Relaxed point defects in W4Ni5Pt3 (P2)

Each is one defect in a periodic cell, named by the atoms that it adds and removes. Nearby atoms may have rearranged, and its site needn't be the most stable one. Unless it was free, the lattice is the bulk crystal's, which may come from another functional.

One Ni vacancy (Ni19Pt12W16), relaxed in r2SCAN:
47
Lattice="9.2844 0 0.0563 -3.2502 0 8.7401 -3.0171 -7.8943 -4.3982" pbc="T T T"
Ni 0.813 -7.231 -2.185
W -1.514 -5.883 -2.189
W 3.139 -5.883 -2.181
Pt 0.813 -4.581 -2.185
Pt 5.455 -4.601 -2.157
Pt -2.355 -7.218 -0.037
Pt 2.331 -7.208 0.007
W -0.002 -5.912 0.008
W 4.648 -5.905 0.024
Ni -2.326 -4.565 -0.018
Ni 2.32 -4.558 0.014
Ni -0.003 -3.281 -0.004
Ni 4.643 -3.272 0.029
W 2.319 -2.067 0.018
W 6.968 -2.055 0.045
Ni -0.002 -0.717 -0.01
Ni 4.647 -0.706 0.034
Ni -0.813 -7.224 2.185
Ni 3.83 -7.226 2.213
W -3.128 -5.881 2.177
W 1.503 -5.881 2.193
Pt 3.83 -4.571 2.213
Pt -0.813 -4.543 2.185
Ni 1.513 -3.308 2.2
Ni 6.146 -3.308 2.226
W -0.813 -1.962 2.185
W 3.83 -1.959 2.213
Pt 1.475 -0.684 2.196
Pt 6.184 -0.684 2.23
Pt -3.956 -7.208 4.363
Pt 0.73 -7.218 4.407
W -1.624 -5.912 4.362
W 3.012 -5.905 4.402
Ni -3.945 -4.558 4.356
Ni 0.701 -4.565 4.388
Ni -1.623 -3.281 4.374
Ni 3.016 -3.272 4.397
W 0.691 -2.055 4.382
W 5.34 -2.067 4.408
Ni -1.623 -0.717 4.38
Ni 3.012 -0.706 4.393
Ni -0.114 -3.314 6.574
Ni 4.523 -3.314 6.593
W -2.438 -1.978 6.555
W 2.205 -1.977 6.583
Pt -0.116 -0.699 6.576
Pt 4.525 -0.699 6.59
